Relaxed structures: P4mm PbTiO3(210) on Pm-3m Mg3NF3(100)

1 cell of PbTiO3(210) on 2 of Mg3NF3(100), with [001] along [010]; the film is strained by +1.2% and −4.0% in the plane and +1.3% along its normal. The learned potential PET-MAD placed the film on the substrate, for up to three pairs of terminations. DFT then relaxed up to 6 Å on each side of the interface, with the rest of the substrate held and the rest of the film rigid, and the same atoms of each slab alone.

The interface (30 F, 30 Mg, 10 N, 33 O, 11 Pb and 11 Ti atoms), relaxed in r2SCAN+rVV10:
125
Lattice="4.1812 0 0 0 8.3625 0 0 0 53.76" pbc="T T F"
Mg 2.087 2.087 7.13
F 4.176 2.088 7.061
F 2.084 4.179 7.06
Mg 2.087 6.268 7.13
F 4.176 6.27 7.061
F 2.084 8.361 7.06
N 2.087 2.088 9.183
Mg 4.178 2.087 9.157
Mg 2.085 4.179 9.156
F 4.178 4.179 9.195
N 2.087 6.269 9.183
Mg 4.178 6.269 9.157
Mg 2.085 8.36 9.156
F 4.178 8.361 9.195
Mg 2.089 2.089 11.274
F 4.179 2.089 11.275
F 2.087 4.18 11.275
Mg 2.089 6.271 11.274
F 4.179 6.271 11.275
F 2.087 8.361 11.275
F 0 0 13.37
Mg 2.091 0 13.37
Mg 0 2.091 13.37
N 2.091 2.091 13.37
F 0 4.181 13.37
Mg 2.091 4.181 13.37
Mg 0 6.272 13.37
N 2.091 6.272 13.37
F 2.091 0 15.461
F 0 2.091 15.461
Mg 2.091 2.091 15.461
F 2.091 4.181 15.461
F 0 6.272 15.461
Mg 2.091 6.272 15.461
F 0 0 17.551
Mg 2.091 0 17.551
Mg 0 2.091 17.551
N 2.091 2.091 17.551
F 0 4.181 17.551
Mg 2.091 4.181 17.551
Mg 0 6.272 17.551
N 2.091 6.272 17.551
F 2.091 0 19.642
F 0 2.091 19.642
Mg 2.091 2.091 19.642
F 2.091 4.181 19.642
F 0 6.272 19.642
Mg 2.091 6.272 19.642
F 0 0.011 21.71
Mg 2.091 0.013 21.729
Mg 0.001 6.267 21.704
N 2.092 6.267 21.717
Mg 0 2.09 21.754
N 2.091 2.093 21.77
F 0.001 4.169 21.781
Mg 2.092 4.172 21.799
F 0.003 6.328 23.735
F 2.089 0.066 23.79
Mg 2.094 6.392 23.77
Mg 2.089 2.029 23.919
F 2.098 4.035 23.921
F 0 2.021 24.078
N 2.095 6.28 25.741
Mg 0.004 6.256 25.773
F 0.011 4.179 25.951
Mg 2.114 4.329 26.029
Mg 4.17 2.096 26.169
N 2.095 2.08 26.32
F 4.175 8.351 26.306
Mg 2.077 8.135 26.461
O 0.08 2.39 28.191
Ti 1.916 2.585 28.231
O 2.058 7.303 28.329
O 2.135 4.377 28.415
Pb 4.021 0.037 29.258
Ti 1.915 5.976 29.573
O 0.126 5.9 29.782
O 2.202 1.723 29.893
Pb 3.944 3.484 30.812
O 2.26 7.507 30.863
O 2.228 4.935 31.529
O 0.134 0.857 31.647
Ti 1.931 0.826 31.677
O 2.312 2.496 32.542
Pb 3.853 6.651 32.452
O 0.147 4.172 33.379
Ti 1.934 4.169 33.379
O 2.256 8.352 33.379
Pb 3.897 1.66 34.261
O 2.294 5.844 34.26
O 2.256 3.335 35.143
O 0.147 7.517 35.143
Ti 1.934 7.514 35.143
O 2.294 0.826 36.025
Pb 3.897 5.005 36.025
O 0.147 2.499 36.907
Ti 1.934 2.497 36.907
O 2.256 6.679 36.907
O 2.294 4.171 37.789
Pb 3.897 8.35 37.789
O 2.256 1.662 38.672
O 0.147 5.844 38.672
Ti 1.934 5.842 38.671
Pb 3.897 3.333 39.554
O 2.294 7.516 39.553
O 0.147 0.827 40.436
Ti 1.934 0.824 40.436
O 2.256 5.007 40.436
O 2.294 2.498 41.317
Pb 3.897 6.677 41.318
O 0.149 4.15 42.145
O 2.263 0.032 42.233
Ti 1.909 4.196 42.185
Pb 3.933 1.629 42.93
O 2.275 5.853 42.994
O 2.246 3.3 43.911
Ti 1.968 7.344 44.063
O 0.133 7.545 44.115
O 2.22 0.637 45.209
Ti 1.892 2.492 45.516
Pb 3.797 4.855 45.499
O 0.078 2.208 45.627
O 2.238 6.506 45.659
Pb 4.081 8.297 46.31
O 2.254 3.728 46.714

The strained slab of P4mm PbTiO3(210) alone (33 O, 11 Pb and 11 Ti atoms), relaxed in r2SCAN+rVV10:
55
Lattice="4.1812 0 0 0 8.3625 0 0 0 32" pbc="T T F"
O 0.27 2.375 6.556
Ti 1.984 2.593 6.998
O 2.079 6.988 6.991
Pb 4.004 8.151 7.629
O 2.212 4.199 7.656
Ti 1.924 5.954 8.431
O 2.214 1.619 8.477
O 0.109 5.936 8.627
O 2.309 7.518 9.548
Pb 3.918 3.479 9.565
O 0.16 0.841 10.293
Ti 1.93 0.797 10.362
O 2.26 4.976 10.355
O 2.313 2.496 11.191
Pb 3.889 6.671 11.189
O 0.145 4.169 12.099
Ti 1.932 4.167 12.098
O 2.254 8.35 12.099
Pb 3.895 1.658 12.981
O 2.292 5.841 12.98
O 2.254 3.332 13.863
O 0.145 7.514 13.863
Ti 1.932 7.512 13.863
O 2.292 0.824 14.744
Pb 3.895 5.003 14.745
O 0.145 2.497 15.627
Ti 1.932 2.494 15.627
O 2.254 6.677 15.627
O 2.292 4.169 16.509
Pb 3.895 8.348 16.509
O 2.254 1.66 17.392
O 0.145 5.842 17.392
Ti 1.932 5.839 17.391
Pb 3.895 3.33 18.273
O 2.292 7.514 18.273
O 0.145 0.824 19.156
Ti 1.932 0.822 19.156
O 2.254 5.005 19.156
O 2.292 2.496 20.037
Pb 3.895 6.675 20.038
O 0.148 4.148 20.865
Ti 1.908 4.194 20.904
O 2.261 0.029 20.953
Pb 3.931 1.627 21.65
O 2.273 5.851 21.713
O 2.244 3.297 22.631
Ti 1.966 7.341 22.783
O 0.131 7.542 22.835
O 2.218 0.635 23.929
Ti 1.89 2.49 24.236
Pb 3.795 4.853 24.219
O 0.076 2.205 24.347
O 2.236 6.504 24.379
Pb 4.079 8.295 25.03
O 2.252 3.726 25.434

The interface (30 F, 30 Mg, 10 N, 33 O, 11 Pb and 11 Ti atoms), relaxed in r2SCAN+rVV10:
125
Lattice="4.1812 0 0 0 8.3625 0 0 0 53.76" pbc="T T F"
F 4.177 4.178 7.002
F 4.177 8.36 7.002
Mg 4.176 2.087 7.212
Mg 2.086 4.178 7.212
Mg 4.176 6.269 7.212
Mg 2.086 8.359 7.212
N 2.085 2.088 7.25
N 2.085 6.269 7.25
Mg 2.087 2.088 9.342
F 4.178 2.087 9.349
F 2.086 4.179 9.35
Mg 2.087 6.269 9.342
F 4.178 6.269 9.349
F 2.086 8.36 9.35
Mg 4.18 2.089 11.444
Mg 2.091 4.18 11.443
Mg 4.18 6.27 11.444
Mg 2.091 8.361 11.443
F 0 0 11.456
N 2.09 2.09 11.451
F 0 4.181 11.456
N 2.09 6.271 11.451
F 2.091 0 13.546
F 0 2.091 13.546
Mg 2.091 2.091 13.546
F 2.091 4.181 13.546
F 0 6.272 13.546
Mg 2.091 6.272 13.546
F 0 0 15.637
Mg 2.091 0 15.637
Mg 0 2.091 15.637
N 2.091 2.091 15.637
F 0 4.181 15.637
Mg 2.091 4.181 15.637
Mg 0 6.272 15.637
N 2.091 6.272 15.637
F 2.091 0 17.727
F 0 2.091 17.727
Mg 2.091 2.091 17.727
F 2.091 4.181 17.727
F 0 6.272 17.727
Mg 2.091 6.272 17.727
F 0 0 19.818
Mg 2.091 0 19.818
Mg 0 2.091 19.818
N 2.091 2.091 19.818
F 0 4.181 19.818
Mg 2.091 4.181 19.818
Mg 0 6.272 19.818
N 2.091 6.272 19.818
F 2.09 0.012 21.924
Mg 2.053 2.086 21.905
F 4.148 2.087 21.903
F 2.094 4.167 21.923
F 0.039 6.273 21.921
Mg 2.132 6.274 21.934
Mg 4.117 2.087 23.912
F 4.176 0.033 24.032
N 2.027 2.087 24.02
F 0.007 4.144 24.014
N 2.166 6.271 24.032
Mg 2.101 4.198 24.054
Mg 0.072 6.27 24.062
Mg 2.09 8.339 24.074
F 2.005 0.033 26.121
Mg 1.833 2.102 26.068
F 2.128 4.163 26.091
F 0.213 6.263 26.082
Mg 2.331 6.214 26.208
F 3.907 2.081 26.408
O 1.685 2.163 28.07
O 2.949 6.659 28.212
Ti 3.435 2.436 28.375
Pb 0.863 7.862 28.717
O 3.544 4.054 29.023
Ti 3.026 5.735 29.82
O 3.609 1.463 29.879
O 1.247 5.733 30.001
O 3.491 7.324 30.791
Pb 0.988 3.248 30.943
O 1.401 0.642 31.644
Ti 3.16 0.604 31.667
O 3.421 4.794 31.686
O 3.531 2.3 32.532
Pb 0.904 6.486 32.512
O 1.354 3.973 33.426
Ti 3.141 3.97 33.426
O 3.462 8.153 33.426
Pb 0.922 1.461 34.308
O 3.501 5.644 34.307
O 3.462 3.135 35.19
O 1.354 7.317 35.19
Ti 3.141 7.315 35.19
O 3.501 0.627 36.072
Pb 0.922 4.806 36.072
O 1.354 2.3 36.954
Ti 3.141 2.298 36.954
O 3.462 6.48 36.954
O 3.501 3.972 37.836
Pb 0.922 8.151 37.836
O 3.462 1.463 38.719
O 1.354 5.645 38.719
Ti 3.141 5.643 38.718
Pb 0.922 3.133 39.601
O 3.501 7.317 39.6
O 1.354 0.627 40.483
Ti 3.141 0.625 40.483
O 3.462 4.808 40.483
O 3.501 2.299 41.364
Pb 0.922 6.478 41.365
O 1.356 3.951 42.192
Ti 3.116 3.997 42.232
O 3.47 8.195 42.28
Pb 0.959 1.43 42.977
O 3.482 5.654 43.041
O 3.453 3.101 43.958
Ti 3.175 7.145 44.11
O 1.34 7.345 44.162
O 3.426 0.438 45.256
Pb 0.823 4.656 45.546
Ti 3.099 2.293 45.563
O 1.285 2.009 45.674
O 3.444 6.307 45.706
Pb 1.107 8.098 46.357
O 3.461 3.529 46.761

The interface (30 F, 30 Mg, 10 N, 33 O, 11 Pb and 11 Ti atoms), relaxed in r2SCAN+rVV10:
125
Lattice="4.1812 0 0 0 8.3625 0 0 0 53.76" pbc="T T F"
F 4.177 4.178 6.809
F 4.177 8.36 6.809
Mg 4.176 2.087 7.019
Mg 2.086 4.178 7.02
Mg 4.176 6.269 7.019
Mg 2.086 8.359 7.02
N 2.085 2.088 7.058
N 2.085 6.269 7.058
Mg 2.087 2.088 9.15
Mg 2.087 6.269 9.15
F 4.178 2.087 9.156
F 2.086 4.179 9.157
F 4.178 6.269 9.156
F 2.086 8.36 9.157
F 0 0 11.263
N 2.09 2.09 11.258
Mg 4.18 2.089 11.252
F 0 4.181 11.263
Mg 2.091 4.18 11.25
N 2.09 6.271 11.258
Mg 4.18 6.27 11.252
Mg 2.091 8.361 11.25
F 2.091 0 13.353
F 0 2.091 13.353
Mg 2.091 2.091 13.353
F 2.091 4.181 13.353
F 0 6.272 13.353
Mg 2.091 6.272 13.353
F 0 0 15.444
Mg 2.091 0 15.444
Mg 0 2.091 15.444
N 2.091 2.091 15.444
F 0 4.181 15.444
Mg 2.091 4.181 15.444
Mg 0 6.272 15.444
N 2.091 6.272 15.444
F 2.091 0 17.535
F 0 2.091 17.535
Mg 2.091 2.091 17.535
F 2.091 4.181 17.535
F 0 6.272 17.535
Mg 2.091 6.272 17.535
F 0 0 19.625
Mg 2.091 0 19.625
Mg 0 2.091 19.625
N 2.091 2.091 19.625
F 0 4.181 19.625
Mg 2.091 4.181 19.625
Mg 0 6.272 19.625
N 2.091 6.272 19.625
F 0 2.086 21.718
Mg 2.09 2.086 21.717
F 2.094 4.184 21.729
F 0.001 6.275 21.735
Mg 2.091 6.275 21.733
F 2.092 8.357 21.726
Mg 0 2.093 23.802
N 2.091 2.078 23.801
F 0.007 4.174 23.797
Mg 2.099 4.183 23.829
N 2.092 6.278 23.846
Mg 2.093 8.359 23.838
F 0.002 0.005 23.852
Mg 0.002 6.265 23.857
Mg 2.081 2.099 25.854
F 0.001 2.169 25.933
F 2.148 4.075 25.887
F 0.007 6.213 25.918
Mg 2.08 6.3 25.949
F 2.097 0.075 26.013
O 2.152 5.804 27.85
Pb 3.916 4.453 28.143
Pb 4.107 0.829 28.472
O 2.306 2.713 28.897
O 0.061 6.798 29.248
Ti 1.887 6.754 29.399
O 2.198 0.197 29.624
O 0.171 1.764 30.573
Ti 2.004 2.024 30.607
O 2.221 5.989 30.959
O 2.224 3.422 31.733
Pb 3.945 7.644 31.905
O 2.27 0.881 32.528
Ti 1.9 5.066 32.639
O 0.144 5.13 32.696
Pb 3.863 2.579 33.41
O 2.308 6.76 33.517
O 0.164 0.071 34.353
Ti 1.951 0.068 34.353
O 2.272 4.251 34.353
O 2.31 1.743 35.235
Pb 3.913 5.922 35.235
O 0.164 3.416 36.117
Ti 1.951 3.413 36.117
O 2.272 7.596 36.117
Pb 3.913 0.904 36.999
O 2.31 5.088 36.999
O 2.272 2.579 37.882
O 0.164 6.761 37.882
Ti 1.951 6.758 37.882
O 2.31 0.07 38.763
Pb 3.913 4.249 38.764
O 0.164 1.743 39.646
Ti 1.951 1.741 39.646
O 2.272 5.924 39.646
O 2.31 3.415 40.528
Pb 3.913 7.594 40.528
O 2.272 0.906 41.41
O 0.164 5.088 41.41
Ti 1.951 5.086 41.41
Pb 3.905 2.579 42.331
O 2.341 6.759 42.312
O 0.182 0.047 43.203
Ti 1.948 0.096 43.15
O 2.279 4.276 43.157
Pb 3.932 5.768 43.941
O 2.327 1.738 43.957
O 0.124 3.309 44.885
O 2.231 7.636 45.026
Ti 1.935 3.299 45.083
Pb 4.018 1.107 45.905
O 2.219 5.046 45.855
O 2.096 2.261 46.525
Ti 1.998 6.658 46.503
O 0.283 6.86 46.945

The strained slab of P4mm PbTiO3(210) alone (33 O, 11 Pb and 11 Ti atoms), relaxed in r2SCAN+rVV10:
55
Lattice="4.1812 0 0 0 8.3625 0 0 0 32" pbc="T T F"
O 2.256 5.551 6.56
Pb 4.092 0.964 6.948
O 2.228 2.768 7.62
O 0.073 7.066 7.67
Pb 3.776 4.417 7.81
Ti 1.889 6.774 7.763
O 2.205 0.273 8.031
O 0.123 1.698 9.15
Ti 1.965 1.903 9.204
O 2.254 5.977 9.372
O 2.267 3.405 10.268
Pb 3.962 7.638 10.338
O 2.256 0.844 11.014
O 0.159 5.106 11.124
Ti 1.922 5.066 11.101
Pb 3.875 2.593 11.924
O 2.311 6.744 11.993
O 0.164 0.06 12.836
Ti 1.951 0.058 12.835
O 2.272 4.241 12.836
O 2.311 1.732 13.717
Pb 3.914 5.911 13.718
O 0.164 3.405 14.6
Ti 1.951 3.403 14.6
O 2.272 7.586 14.6
Pb 3.914 0.894 15.482
O 2.311 5.077 15.481
O 2.272 2.568 16.364
Ti 1.951 6.748 16.364
O 0.164 6.75 16.364
O 2.311 0.06 17.246
Pb 3.914 4.239 17.246
O 0.164 1.733 18.128
Ti 1.951 1.73 18.128
O 2.272 5.913 18.128
O 2.311 3.405 19.01
Pb 3.914 7.584 19.011
O 2.272 0.896 19.893
O 0.164 5.078 19.893
Ti 1.951 5.075 19.893
Pb 3.906 2.568 20.814
O 2.342 6.749 20.794
Ti 1.948 0.086 21.633
O 2.28 4.266 21.639
O 0.183 0.037 21.685
O 2.328 1.728 22.44
Pb 3.932 5.757 22.424
O 0.124 3.298 23.368
O 2.231 7.625 23.508
Ti 1.935 3.288 23.566
O 2.219 5.035 24.338
Pb 4.019 1.097 24.387
O 2.096 2.251 25.007
Ti 1.998 6.648 24.986
O 0.284 6.849 25.427
